Relaxed structures: R-3 MgPdF6(0001) on R-3m SrNiF6(11-20)

4 cells of MgPdF6(0001) on 3 of SrNiF6(11-20), with [11-20] along [1-10-1]; the film is strained by +3.5% and −4.9% in the plane and +0.7% along its normal. The learned potential PET-MAD placed the film on the substrate, for up to three pairs of terminations. DFT then relaxed up to 6 Å on each side of the interface, with the rest of the substrate held and the rest of the film rigid, and the same atoms of each slab alone.

The interface (204 F, 16 Mg, 18 Ni, 16 Pd and 18 Sr atoms), relaxed in r2SCAN+rVV10:
272
Lattice="4.623 0 0 0.1812 17.4173 0 0 0 51.84" pbc="T T F"
F 3.387 0.705 6.635
F 1.907 6.511 6.635
F 0.426 12.316 6.635
F 4.346 5.128 6.652
F 2.866 10.934 6.652
F 1.385 16.74 6.652
Ni 2.309 0.008 7.839
F 1.494 1.595 7.835
F 1.644 4.227 7.809
Ni 0.829 5.814 7.839
F 4.637 7.401 7.835
F 0.164 10.033 7.809
Ni 3.971 11.62 7.839
F 3.156 13.207 7.835
F 3.306 15.839 7.809
Sr 3.879 2.912 8.043
Sr 2.398 8.718 8.043
Sr 0.918 14.524 8.043
F 3.421 0.639 9.104
F 4.366 5.171 9.12
F 1.94 6.445 9.104
F 2.885 10.976 9.12
F 0.46 12.251 9.104
F 1.405 16.782 9.12
F 2.68 3.526 10.25
F 1.2 9.331 10.25
F 4.342 15.137 10.25
F 0.445 2.3 10.258
F 3.587 8.105 10.258
F 2.107 13.911 10.258
Sr 4.617 0.003 11.447
Sr 3.137 5.809 11.447
Sr 1.656 11.615 11.447
F 2.317 1.299 11.472
Ni 1.569 2.907 11.489
F 0.824 4.515 11.486
F 0.836 7.105 11.472
Ni 4.712 8.713 11.489
F 3.966 10.321 11.486
F 3.979 12.911 11.472
Ni 3.231 14.518 11.489
F 2.485 16.127 11.486
F 0.437 2.296 12.709
F 2.705 3.51 12.709
F 3.579 8.102 12.709
F 1.225 9.315 12.709
F 2.099 13.908 12.709
F 4.367 15.121 12.709
F 3.445 0.607 13.776
F 4.32 5.199 13.776
F 1.965 6.412 13.776
F 2.839 11.005 13.776
F 0.484 12.218 13.776
F 1.359 16.811 13.776
Ni 2.312 0 15.003
F 1.576 1.619 15.003
Sr 3.883 2.903 15.003
F 1.566 4.187 15.003
Ni 0.831 5.806 15.003
F 0.096 7.424 15.003
Sr 2.402 8.709 15.003
F 4.709 9.993 15.003
Ni 3.973 11.612 15.003
F 3.238 13.23 15.003
Sr 0.921 14.514 15.003
F 3.228 15.799 15.003
F 3.445 0.607 16.23
F 4.32 5.199 16.23
F 1.965 6.412 16.23
F 2.839 11.005 16.23
F 0.484 12.218 16.23
F 1.359 16.811 16.23
F 0.437 2.296 17.297
F 2.705 3.51 17.297
F 3.579 8.102 17.297
F 1.225 9.315 17.297
F 2.099 13.908 17.297
F 4.367 15.121 17.297
Sr 0 0 18.524
F 2.307 1.284 18.524
Ni 1.571 2.903 18.524
F 0.836 4.521 18.524
Sr 3.142 5.806 18.524
F 0.826 7.09 18.524
Ni 0.091 8.709 18.524
F 3.978 10.327 18.524
Sr 1.662 11.612 18.524
F 3.968 12.896 18.524
Ni 3.233 14.514 18.524
F 2.498 16.133 18.524
F 0.437 2.296 19.751
F 2.705 3.51 19.751
F 3.579 8.102 19.751
F 1.225 9.315 19.751
F 2.099 13.908 19.751
F 4.367 15.121 19.751
F 3.445 0.607 20.818
F 4.32 5.199 20.818
F 1.965 6.412 20.818
F 2.839 11.005 20.818
F 0.484 12.218 20.818
F 1.359 16.811 20.818
F 1.573 1.607 22.041
F 1.567 4.185 22.041
Ni 0.834 5.799 22.032
F 0.102 7.41 22.033
F 4.709 10.008 22.022
Ni 3.971 11.613 22.029
F 3.238 13.226 22.025
Ni 2.313 0 22.05
Sr 3.882 2.903 22.053
Sr 2.411 8.694 22.055
Sr 0.924 14.519 22.052
F 3.238 15.806 22.075
F 1.969 6.397 23.245
F 2.845 10.998 23.25
F 3.436 0.617 23.291
F 4.336 5.197 23.262
F 0.456 12.223 23.275
F 1.365 16.806 23.29
F 3.558 8.074 24.318
F 1.179 9.292 24.267
F 2.155 13.813 24.329
F 0.575 2.225 24.398
F 2.788 3.509 24.37
F 4.388 15.121 24.497
Sr 1.67 11.427 25.439
Sr 3.124 5.892 25.473
F 0.858 7.057 25.536
Sr 0.039 0.006 25.572
Ni 1.665 2.913 25.62
F 0.855 4.501 25.59
Ni 0.094 8.662 25.561
F 3.946 10.272 25.615
Ni 3.195 14.419 25.627
F 2.456 1.3 25.734
F 2.415 16.041 25.697
F 4.019 12.8 25.759
F 1.25 9.282 26.712
F 0.546 2.316 26.822
F 2.813 3.686 26.829
F 3.641 8.01 26.768
F 2.056 13.636 26.828
F 4.189 14.925 27.002
Mg 3.436 13.43 28.274
Mg 3.534 3.612 28.654
F 0.501 4.588 28.73
F 4.201 1.663 28.844
F 0.711 7.166 28.77
F 2.785 11.705 28.779
F 2.78 5.479 28.962
F 2.661 9.028 29.011
F 0.319 10.335 28.971
F 0.503 13.31 29.104
F 2.648 14.815 29.249
F 0.312 15.97 29.163
F 2.093 0.101 29.307
F 1.993 2.717 29.332
Pd 1.195 5.867 30.009
Pd 3.431 10.344 30.055
Pd 2.978 1.398 30.294
Pd 1.082 14.704 30.315
F 3.974 2.911 31.124
F 4.239 6.114 31.074
F 1.884 7.216 31.164
F 4.1 8.991 31.229
F 1.898 10.424 31.24
F 4.178 11.745 31.19
F 3.943 0.083 31.291
F 1.688 4.467 31.294
F 1.862 13.301 31.394
F 4.152 14.649 31.41
F 1.743 16.041 31.481
F 1.645 1.434 31.645
Mg 3.412 7.459 32.349
Mg 0.879 3.075 32.435
Mg 1.081 11.776 32.409
Mg 3.418 16.121 32.507
F 2.528 3.236 33.608
F 0.194 4.526 33.579
F 2.658 5.98 33.574
F 0.296 7.581 33.6
F 2.554 8.844 33.571
F 0.345 10.327 33.604
F 2.642 11.921 33.63
F 0.296 13.208 33.598
F 2.67 14.689 33.648
F 2.504 0.136 33.653
F 0.192 1.636 33.662
F 0.366 16.263 33.663
Pd 0.942 0.231 34.727
Pd 3.298 4.585 34.727
Pd 1.032 8.94 34.727
Pd 3.389 13.294 34.727
F 1.685 1.599 35.845
F 3.977 3.18 35.849
F 4.042 5.953 35.845
F 1.711 7.534 35.849
F 1.776 10.307 35.845
F 4.068 11.889 35.849
F 4.132 14.662 35.845
F 1.802 16.243 35.849
F 4.045 0.266 35.876
F 1.779 4.62 35.876
F 4.136 8.974 35.876
F 1.869 13.329 35.876
Mg 3.269 1.682 36.998
Mg 1.003 6.037 36.998
Mg 3.36 10.391 36.998
Mg 1.094 14.745 36.998
F 2.489 3.096 38.115
F 0.223 7.451 38.115
F 2.579 11.805 38.115
F 0.313 16.159 38.115
F 2.561 0.191 38.152
F 0.23 1.765 38.151
F 0.295 4.546 38.152
F 2.587 6.12 38.151
F 2.651 8.9 38.152
F 0.321 10.474 38.151
F 0.385 13.254 38.152
F 2.678 14.828 38.151
Pd 0.972 3.134 39.268
Pd 3.329 7.488 39.268
Pd 1.062 11.843 39.268
Pd 3.419 16.197 39.268
F 3.981 0.147 40.386
F 1.651 1.728 40.39
F 4.075 3.169 40.416
F 1.715 4.502 40.386
F 4.008 6.083 40.39
F 1.809 7.523 40.416
F 4.072 8.856 40.386
F 1.741 10.437 40.39
F 4.166 11.877 40.416
F 1.806 13.21 40.386
F 4.098 14.791 40.39
F 1.899 16.232 40.416
Mg 0.95 0.239 41.502
Mg 3.294 4.654 41.514
Mg 1.04 8.948 41.502
Mg 3.384 13.363 41.514
F 2.497 6.019 42.649
F 2.587 14.727 42.649
F 2.533 0.309 42.669
F 0.259 7.58 42.675
F 2.623 9.017 42.669
F 0.349 16.288 42.675
F 0.247 1.726 42.785
F 2.508 3.138 42.802
F 0.181 4.64 42.824
F 0.338 10.435 42.785
F 2.599 11.847 42.802
F 0.272 13.349 42.824
Pd 3.261 1.584 43.885
Pd 0.968 6.244 43.859
Pd 3.352 10.293 43.885
Pd 1.058 14.953 43.859
Mg 0.978 3.318 44.049
Mg 1.069 12.027 44.049
F 1.761 7.557 44.866
F 1.851 16.266 44.866
F 3.962 0.27 44.958
F 1.713 1.734 44.961
F 3.986 2.949 45.016
F 1.664 4.831 44.973
F 4.095 6.267 44.955
F 4.052 8.978 44.958
F 1.804 10.443 44.961
F 4.077 11.658 45.016
F 1.754 13.54 44.973
F 4.186 14.976 44.955

The strained slab of R-3 MgPdF6(0001) alone (96 F, 16 Mg and 16 Pd atoms), relaxed in r2SCAN+rVV10:
128
Lattice="4.623 0 0 0.1812 17.4173 0 0 0 30.24" pbc="T T F"
F 2.572 2.718 7.137
F 0.272 4.658 7.095
F 2.662 11.426 7.137
F 0.361 13.366 7.095
F 0.136 1.283 7.16
F 2.542 5.874 7.182
F 0.285 7.329 7.21
F 0.227 9.992 7.16
F 2.632 14.583 7.182
F 0.374 16.037 7.209
F 2.582 8.69 7.301
F 2.674 17.399 7.3
Mg 3.267 4.253 8.019
Mg 3.357 12.961 8.019
Pd 3.278 1.328 8.271
Pd 0.992 5.998 8.256
Pd 3.369 10.037 8.271
Pd 1.082 14.706 8.256
F 4.07 2.949 9.277
F 1.754 4.431 9.313
F 4.16 11.658 9.277
F 1.843 13.139 9.313
F 4.009 5.856 9.353
F 4.099 14.565 9.353
F 4.011 0.023 9.475
F 1.76 1.539 9.507
F 1.707 7.261 9.495
F 4.102 8.732 9.475
F 1.85 10.247 9.508
F 1.797 15.969 9.495
Mg 0.963 2.927 10.563
Mg 3.318 7.356 10.587
Mg 1.054 11.635 10.563
Mg 3.408 16.064 10.587
F 2.468 0.066 11.733
F 2.544 3.129 11.722
F 0.185 4.401 11.682
F 2.596 5.862 11.715
F 2.559 8.775 11.733
F 2.634 11.838 11.722
F 0.276 13.11 11.682
F 2.686 14.57 11.715
F 0.212 1.528 11.757
F 0.264 7.45 11.771
F 0.303 10.236 11.757
F 0.355 16.159 11.771
Pd 0.931 0.128 12.849
Pd 3.288 4.483 12.849
Pd 1.022 8.837 12.849
Pd 3.379 13.191 12.849
F 4.035 0.163 13.997
F 1.675 1.496 13.967
F 3.967 3.077 13.971
F 1.769 4.517 13.997
F 4.032 5.85 13.967
F 1.701 7.431 13.971
F 4.125 8.872 13.997
F 1.765 10.205 13.967
F 4.058 11.786 13.971
F 1.859 13.226 13.997
F 4.122 14.559 13.967
F 1.792 16.14 13.971
Mg 3.259 1.579 15.119
Mg 0.993 5.934 15.119
Mg 3.35 10.288 15.119
Mg 1.083 14.643 15.119
F 2.479 2.994 16.237
F 0.212 7.348 16.237
F 2.569 11.702 16.237
F 0.303 16.056 16.237
F 2.551 0.089 16.273
F 0.22 1.663 16.273
F 0.285 4.443 16.273
F 2.577 6.017 16.273
F 2.641 8.797 16.273
F 0.311 10.371 16.273
F 0.375 13.152 16.273
F 2.668 14.726 16.273
Pd 0.962 3.031 17.39
Pd 3.318 7.386 17.39
Pd 1.052 11.74 17.39
Pd 3.409 16.094 17.39
F 3.971 0.045 18.507
F 1.641 1.626 18.511
F 4.065 3.066 18.538
F 1.705 4.399 18.507
F 3.997 5.98 18.511
F 1.799 7.42 18.538
F 4.062 8.753 18.507
F 1.731 10.334 18.511
F 4.156 11.775 18.538
F 1.796 13.107 18.507
F 4.088 14.689 18.511
F 1.889 16.129 18.538
Mg 0.94 0.137 19.624
Mg 3.284 4.552 19.636
Mg 1.03 8.845 19.624
Mg 3.374 13.261 19.636
F 2.522 0.206 20.791
F 2.486 5.916 20.771
F 0.248 7.477 20.797
F 2.613 8.915 20.791
F 2.577 14.625 20.771
F 0.339 16.186 20.797
F 0.237 1.624 20.907
F 2.498 3.036 20.923
F 0.171 4.537 20.946
F 0.328 10.332 20.907
F 2.589 11.744 20.923
F 0.262 13.246 20.946
Pd 3.251 1.482 22.007
Pd 0.958 6.141 21.981
Pd 3.342 10.19 22.007
Pd 1.048 14.85 21.981
Mg 0.968 3.215 22.171
Mg 1.058 11.924 22.171
F 1.75 7.455 22.988
F 1.841 16.163 22.988
F 3.952 0.167 23.079
F 1.703 1.631 23.082
F 3.976 2.846 23.137
F 1.654 4.729 23.095
F 4.085 6.165 23.077
F 4.042 8.876 23.079
F 1.794 10.34 23.082
F 4.067 11.555 23.137
F 1.744 13.437 23.095
F 4.175 14.873 23.077
